Fr2MoAgCl6 (Fm-3m)

Fr2MoAgCl6 was modelled from Fr2MoAgBr6 (Fm-3m; itself a constructed crystal) by replacing Br by Cl.

How was it computed?
Structure relaxed by HSE06 in our DFT code. Also run on that structure: PBEsol+SOC (VASP). Relaxed separately: r2SCAN (our DFT code) and the hybrid r2SCANh (our DFT code).

Computing times, on virtual CPUs of a shared AMD EPYC server
Method | k-points | One run
HSE06 (our DFT code) | 4×4×4 | 52 s on 6 CPUs
r2SCAN (our DFT code) | 4×4×4 | 44 s on 1 CPU
PBEsol+SOC (VASP) | 4×4×4 | not given
r2SCAN (our DFT code, second run) | 4×4×4 | 42 s on 1 CPU
r2SCANh (our DFT code) | 2×2×2 | 1.7 min on 1 CPU
One run is the wall time to compute the 10-atom cell from scratch, at fixed geometry with those k-points, plus any analysis of its bands, orbitals and charges, which differs between methods. Semilocal runs correct the energies, forces and stresses of r2SCANh (our DFT code) for a coarse k-mesh, and a single run's time leaves them out.

r2SCANh is a global hybrid on r2SCAN. Bulk Fr2MoAgCl6 was computed with parallel spins. At its relaxed geometry under PBEsol, the lower of two antiparallel starts ends within 15 meV per magnetic atom, so the true order is left open.

Where are the atoms?
{"space_group": "Fm-3m (No. 225)", "abc_angstrom": [10.545, 10.545, 10.545], "angles": [90, 90, 90], "sites": [["Cl", "24e", 0, 0, 0.2661], ["Mo", "4b", 0, 0, 0.5], ["Ag", "4a", 0, 0, 0], ["Fr", "8c", 0.25, 0.25, 0.25]]}

Ag has 6 Cl at 2.81 Å; Mo has 6 Cl at 2.47 Å.

What does the calculation predict?
Property | Method and value
Band gap (eV) | HSE06 gives 2.55, r2SCAN gives 1.57, PBEsol+SOC gives 0.55, r2SCANh gives 2.50
Formation energy (eV/atom) | HSE06 gives −1.448, r2SCAN gives −1.574
Spin moment per atom (μB) | HSE06 gives 0.30, r2SCAN gives 0.30, PBEsol+SOC gives 0.30, r2SCANh gives 0.30
Volume per atom (Å³) | HSE06 gives 29.32, r2SCAN gives 28.64, r2SCANh gives 28.65
Harmonic-mean electron mass (m_e) | r2SCAN gives 0.460
Harmonic-mean hole mass (m_e) | r2SCAN gives 2.96
Highest TO phonon at Γ (cm⁻¹) | HSE06 gives 296, r2SCAN gives 297

What is known of its stability?
At 0 K, HSE06 finds no imaginary vibration at the zone centre.